Relaxed structures: P4/nmm LaCuOS(001) on F-43m ZnTe(100)

5 cells of LaCuOS(001) on 4 of ZnTe(100), with [120] along [01-1]; the film is strained by −2.9% and −2.9% in the plane and +3.2% along its normal. The learned potential PET-MAD placed the film on the substrate, for up to three pairs of terminations. DFT then relaxed up to 6 Å on each side of the interface, with the rest of the substrate held and the rest of the film rigid, and the same atoms of each slab alone.

The interface (30 Cu, 30 La, 30 O, 30 S, 24 Te and 24 Zn atoms), relaxed in r2SCAN+rVV10:
168
Lattice="0 8.606 0 -8.606 0 0 0 0 57.6" pbc="T T F"
Zn -0.003 0.005 7.257
Te -4.299 1.874 7.301
Te -8.604 2.439 7.305
Zn -4.306 4.308 7.257
Te -8.602 6.177 7.301
Te -4.301 6.742 7.305
Zn -6.45 2.152 8.894
Zn -2.15 2.154 8.896
Zn -6.452 6.457 8.896
Zn -2.147 6.455 8.894
Te -6.468 0.002 10.432
Te -2.138 0 10.432
Te -6.441 4.303 10.432
Te -2.165 4.304 10.432
Zn -4.303 0 11.957
Zn 0 0 11.957
Zn -4.303 4.303 11.957
Zn 0 4.303 11.957
Te -4.303 2.151 13.478
Te 0 2.151 13.478
Te -4.303 6.455 13.478
Te 0 6.455 13.478
Zn -6.455 2.151 14.999
Zn -2.151 2.151 14.999
Zn -6.455 6.455 14.999
Zn -2.151 6.455 14.999
Te -6.455 0 16.521
Te -2.151 0 16.521
Te -6.455 4.303 16.521
Te -2.151 4.303 16.521
Zn -4.303 0 18.042
Zn 0 0 18.042
Zn -4.303 4.303 18.042
Zn 0 4.303 18.042
Te -8.602 6.445 19.531
Te -4.234 6.456 19.523
Te -4.371 2.147 19.612
Te -0.074 2.171 19.588
Zn -6.403 6.288 20.956
Zn -6.564 2.099 21.146
Zn -2.114 6.618 21.087
Zn -2.237 2.292 21.156
Te -1.87 0.151 22.628
Te -6.522 8.348 22.567
Te -6.305 4.235 22.673
Te -2.336 4.547 22.697
Zn -8.419 5.365 23.574
Zn -4.226 7.98 23.612
Cu -3.987 5.383 24.617
Cu -7.976 7.733 24.601
Cu -2.581 0.66 25.026
Cu -6.29 2.567 25.043
Cu -1.424 4.212 25.036
S -0.162 5.976 25.822
S -3.724 7.442 25.8
S -7.157 0.776 25.978
S -5.256 4.197 26.102
S -1.94 2.413 26.155
La -4.522 1.608 27.701
La -7.955 3.294 27.713
La -6.226 6.749 27.666
La -1.038 8.497 27.72
La -2.822 5 27.764
O -2.789 0.722 29.001
O -6.24 2.449 29.03
O -1.067 4.165 29.029
O -7.103 5.041 29.003
O -4.524 5.903 29.029
O -1.927 6.756 29.006
O -7.943 7.606 28.997
O -5.366 8.466 28.999
O -0.2 1.582 29.064
O -3.665 3.302 29.09
La -7.077 0.714 30.34
La -0.207 5.894 30.333
La -3.651 7.62 30.333
La -1.931 2.438 30.358
La -5.397 4.178 30.352
S -4.514 1.587 31.991
S -7.956 3.309 31.991
S -2.792 5.03 31.991
S -6.235 6.751 31.991
S -1.071 8.472 31.991
Cu -2.794 0.725 33.395
Cu -0.211 1.587 33.396
Cu -6.236 2.447 33.395
Cu -3.653 3.308 33.396
Cu -1.073 4.168 33.395
Cu -7.096 5.029 33.396
Cu -4.515 5.889 33.395
Cu -1.932 6.75 33.396
Cu -7.957 7.61 33.395
Cu -5.374 8.471 33.396
S -7.095 0.726 34.802
S -1.931 2.447 34.802
S -5.374 4.168 34.802
S -0.21 5.89 34.802
S -3.652 7.611 34.802
La -4.513 1.588 36.45
La -7.955 3.309 36.45
La -2.792 5.031 36.45
La -6.234 6.752 36.45
La -1.07 8.473 36.45
O -2.792 0.726 37.764
O -0.21 1.589 37.763
O -6.234 2.447 37.764
O -3.652 3.31 37.763
O -1.071 4.169 37.764
O -7.095 5.031 37.763
O -4.513 5.89 37.764
O -1.931 6.752 37.763
O -7.955 7.611 37.764
O -5.373 8.474 37.763
La -7.096 0.726 39.076
La -1.932 2.447 39.076
La -5.375 4.169 39.076
La -0.211 5.89 39.076
La -3.653 7.611 39.076
S -4.514 1.587 40.724
S -7.956 3.309 40.724
S -2.792 5.03 40.724
S -6.235 6.751 40.724
S -1.071 8.472 40.724
Cu -2.794 0.725 42.128
Cu -0.211 1.587 42.129
Cu -6.236 2.447 42.128
Cu -3.653 3.308 42.129
Cu -1.073 4.168 42.128
Cu -7.096 5.029 42.129
Cu -4.515 5.889 42.128
Cu -1.932 6.75 42.129
Cu -7.957 7.61 42.128
Cu -5.374 8.471 42.129
S -7.095 0.726 43.535
S -1.931 2.447 43.535
S -5.374 4.168 43.535
S -0.21 5.89 43.535
S -3.652 7.611 43.535
La -4.512 1.587 45.158
La -7.954 3.308 45.158
La -2.791 5.029 45.158
La -6.233 6.75 45.158
La -1.069 8.471 45.158
O -2.792 0.724 46.47
O -0.208 1.585 46.481
O -6.234 2.446 46.47
O -3.651 3.306 46.481
O -1.07 4.167 46.47
O -7.093 5.028 46.481
O -4.513 5.888 46.47
O -1.93 6.749 46.481
O -7.955 7.609 46.47
O -5.372 8.47 46.481
La -7.096 0.722 47.773
La -1.932 2.443 47.773
La -5.375 4.165 47.773
La -0.211 5.886 47.773
La -3.653 7.607 47.773
S -4.511 1.586 49.526
S -7.954 3.307 49.526
S -2.79 5.028 49.526
S -6.233 6.749 49.526
S -1.069 8.471 49.526
Cu -0.203 1.581 50.39
Cu -3.645 3.302 50.39
Cu -7.088 5.024 50.39
Cu -1.924 6.745 50.39
Cu -5.367 8.466 50.39

The strained slab of P4/nmm LaCuOS(001) alone (30 Cu, 30 La, 30 O and 30 S atoms), relaxed in r2SCAN+rVV10:
120
Lattice="0 8.606 0 -8.606 0 0 0 0 38.4" pbc="T T F"
Cu -2.805 0.73 6.542
Cu -6.257 2.456 6.542
Cu -1.088 4.174 6.542
Cu -4.529 5.895 6.542
Cu -7.979 7.62 6.542
S -7.112 0.732 7.389
S -1.948 2.453 7.389
S -5.39 4.174 7.389
S -0.227 5.895 7.389
S -3.669 7.617 7.389
La -4.532 1.591 9.158
La -7.975 3.312 9.159
La -2.811 5.033 9.159
La -6.254 6.755 9.158
La -1.09 8.476 9.16
O -2.81 0.73 10.466
O -0.228 1.591 10.483
O -6.252 2.452 10.466
O -3.67 3.312 10.482
O -1.089 4.173 10.467
O -7.112 5.033 10.482
O -4.531 5.894 10.465
O -1.949 6.755 10.483
O -7.973 7.615 10.466
O -5.391 8.476 10.481
La -7.113 0.73 11.787
La -1.95 2.451 11.788
La -5.392 4.172 11.786
La -0.228 5.894 11.787
La -3.671 7.615 11.787
S -4.53 1.59 13.432
S -7.973 3.311 13.432
S -2.809 5.032 13.432
S -6.252 6.754 13.432
S -1.088 8.475 13.432
Cu -2.811 0.728 14.835
Cu -0.228 1.589 14.837
Cu -6.253 2.449 14.835
Cu -3.67 3.31 14.837
Cu -1.09 4.17 14.835
Cu -7.112 5.032 14.837
Cu -4.532 5.892 14.835
Cu -1.949 6.753 14.837
Cu -7.974 7.613 14.835
Cu -5.391 8.474 14.837
S -7.112 0.729 16.243
S -1.948 2.45 16.243
S -5.391 4.171 16.243
S -0.227 5.892 16.243
S -3.669 7.614 16.243
La -4.53 1.591 17.891
La -7.972 3.312 17.891
La -2.808 5.033 17.891
La -6.251 6.754 17.891
La -1.087 8.476 17.891
O -2.808 0.729 19.205
O -0.227 1.591 19.203
O -6.251 2.45 19.205
O -3.669 3.313 19.203
O -1.087 4.171 19.205
O -7.111 5.034 19.203
O -4.53 5.893 19.205
O -1.948 6.755 19.203
O -7.972 7.614 19.205
O -5.39 8.476 19.203
La -7.113 0.729 20.517
La -1.949 2.45 20.517
La -5.391 4.171 20.517
La -0.228 5.893 20.517
La -3.67 7.614 20.517
S -4.53 1.59 22.165
S -7.973 3.311 22.165
S -2.809 5.032 22.165
S -6.252 6.754 22.165
S -1.088 8.475 22.165
Cu -2.811 0.728 23.568
Cu -0.228 1.589 23.57
Cu -6.253 2.449 23.568
Cu -3.67 3.31 23.57
Cu -1.09 4.17 23.568
Cu -7.112 5.032 23.57
Cu -4.532 5.892 23.568
Cu -1.949 6.753 23.57
Cu -7.974 7.613 23.568
Cu -5.391 8.474 23.57
S -7.112 0.729 24.976
S -1.948 2.45 24.976
S -5.391 4.171 24.976
S -0.227 5.892 24.976
S -3.669 7.614 24.976
La -4.529 1.589 26.598
La -7.971 3.31 26.598
La -2.808 5.032 26.598
La -6.25 6.753 26.598
La -1.086 8.474 26.598
O -2.808 0.727 27.911
O -0.225 1.588 27.922
O -6.251 2.448 27.911
O -3.667 3.309 27.922
O -1.087 4.169 27.911
O -7.11 5.03 27.922
O -4.53 5.891 27.911
O -1.946 6.751 27.922
O -7.972 7.612 27.911
O -5.389 8.473 27.922
La -7.112 0.725 29.214
La -1.949 2.446 29.214
La -5.391 4.167 29.214
La -0.228 5.888 29.214
La -3.67 7.609 29.214
S -4.528 1.588 30.967
S -7.971 3.31 30.967
S -2.807 5.031 30.967
S -6.249 6.752 30.967
S -1.086 8.473 30.967
Cu -0.22 1.584 31.831
Cu -3.662 3.305 31.831
Cu -7.105 5.026 31.831
Cu -1.941 6.747 31.831
Cu -5.383 8.469 31.831

The interface (30 Cu, 30 La, 30 O, 30 S, 24 Te and 24 Zn atoms), relaxed in r2SCAN+rVV10:
168
Lattice="0 8.606 0 -8.606 0 0 0 0 60.48" pbc="T T F"
Te -4.298 2.135 7.144
Te -8.601 6.438 7.144
Zn -5.872 2.158 9.071
Zn -2.727 2.161 9.076
Zn -7.03 6.464 9.076
Zn -1.569 6.461 9.071
Te -6.455 0.009 10.467
Te -2.15 0.004 10.465
Te -6.453 4.307 10.465
Te -2.152 4.312 10.467
Zn 0 0.021 12.006
Zn -8.605 4.281 12.003
Zn -4.303 4.324 12.006
Zn -4.302 8.584 12.003
Te -4.303 2.151 13.517
Te 0 2.151 13.517
Te -4.303 6.455 13.517
Te 0 6.455 13.517
Zn -6.455 2.151 15.038
Zn -2.151 2.151 15.038
Zn -6.455 6.455 15.038
Zn -2.151 6.455 15.038
Te -6.455 0 16.56
Te -2.151 0 16.56
Te -6.455 4.303 16.56
Te -2.151 4.303 16.56
Zn -4.303 0 18.081
Zn 0 0 18.081
Zn -4.303 4.303 18.081
Zn 0 4.303 18.081
Te -4.303 2.151 19.602
Te 0 2.151 19.602
Te -4.303 6.455 19.602
Te 0 6.455 19.602
Zn -6.424 2.139 21.123
Zn -2.179 2.138 21.116
Zn -6.473 6.435 21.13
Zn -2.134 6.468 21.122
Te -2.288 4.299 22.631
Te -2.011 0.003 22.669
Te -6.598 4.276 22.669
Te -6.284 8.585 22.665
Zn -8.396 0.773 23.935
Zn -0.202 3.449 23.924
Zn -4.464 4.791 24.042
Zn -4.111 8.009 24.082
Te -4.215 6.361 25.994
Te -0.059 2.091 26.1
Cu -7.576 3.537 27.936
Cu -2.621 5.574 27.864
Cu -5.813 6.969 27.892
Cu -0.874 0.418 27.959
Cu -4.193 1.954 28.142
S -3.239 3.721 28.841
S -5.173 0.213 28.873
S -6.818 5.323 28.918
S -1.591 7.2 28.897
S -8.507 1.961 29.203
La -2.49 1.094 30.72
La -5.924 2.813 30.713
La -0.767 4.55 30.669
La -4.207 6.256 30.686
La -7.646 7.965 30.669
O -0.764 0.226 32.003
O -6.785 1.082 32.021
O -4.208 1.954 32.021
O -1.629 2.825 32.022
O -7.65 3.68 32
O -5.059 4.539 32.013
O -2.486 5.402 31.983
O -8.51 6.256 32.012
O -5.927 7.11 31.983
O -3.353 7.972 32.015
La -5.074 0.224 33.328
La -8.509 1.953 33.316
La -3.34 3.682 33.329
La -6.791 5.397 33.318
La -1.622 7.114 33.32
S -2.485 1.092 34.976
S -5.928 2.813 34.976
S -0.764 4.534 34.976
S -4.207 6.256 34.976
S -7.649 7.977 34.976
Cu -0.766 0.23 36.379
Cu -6.788 1.091 36.381
Cu -4.208 1.951 36.379
Cu -1.625 2.812 36.381
Cu -7.65 3.672 36.379
Cu -5.067 4.534 36.381
Cu -2.487 5.394 36.379
Cu -8.51 6.255 36.381
Cu -5.929 7.115 36.379
Cu -3.346 7.976 36.381
S -5.066 0.231 37.787
S -8.509 1.952 37.787
S -3.345 3.673 37.787
S -6.788 5.394 37.787
S -1.624 7.115 37.787
La -2.485 1.093 39.435
La -5.927 2.814 39.435
La -0.763 4.535 39.435
La -4.206 6.256 39.435
La -7.648 7.978 39.435
O -0.763 0.231 40.748
O -6.787 1.093 40.747
O -4.206 1.952 40.748
O -1.624 2.815 40.747
O -7.648 3.673 40.748
O -5.066 4.536 40.747
O -2.485 5.394 40.748
O -8.509 6.257 40.747
O -5.927 7.116 40.748
O -3.345 7.978 40.747
La -5.067 0.231 42.06
La -8.51 1.952 42.06
La -3.346 3.673 42.06
La -6.789 5.394 42.06
La -1.625 7.116 42.06
S -2.485 1.092 43.709
S -5.928 2.813 43.709
S -0.764 4.534 43.709
S -4.207 6.256 43.709
S -7.649 7.977 43.709
Cu -0.766 0.23 45.112
Cu -6.788 1.091 45.114
Cu -4.208 1.951 45.112
Cu -1.625 2.812 45.114
Cu -7.65 3.672 45.112
Cu -5.067 4.534 45.114
Cu -2.487 5.394 45.112
Cu -8.51 6.255 45.114
Cu -5.929 7.115 45.112
Cu -3.346 7.976 45.114
S -5.066 0.231 46.52
S -8.509 1.952 46.52
S -3.345 3.673 46.52
S -6.788 5.394 46.52
S -1.624 7.115 46.52
La -2.483 1.091 48.142
La -5.926 2.812 48.142
La -0.762 4.534 48.142
La -4.205 6.255 48.142
La -7.647 7.976 48.142
O -0.763 0.229 49.455
O -6.786 1.09 49.465
O -4.206 1.95 49.455
O -1.622 2.811 49.465
O -7.648 3.671 49.455
O -5.065 4.532 49.465
O -2.484 5.393 49.455
O -8.507 6.253 49.465
O -5.927 7.114 49.455
O -3.344 7.975 49.465
La -5.067 0.227 50.758
La -8.51 1.948 50.758
La -3.346 3.669 50.758
La -6.788 5.39 50.758
La -1.625 7.112 50.758
S -2.483 1.09 52.511
S -5.925 2.812 52.511
S -0.762 4.533 52.511
S -4.204 6.254 52.511
S -7.647 7.975 52.511
Cu -6.781 1.086 53.375
Cu -1.617 2.807 53.375
Cu -5.059 4.528 53.375
Cu -8.502 6.249 53.375
Cu -3.338 7.971 53.375
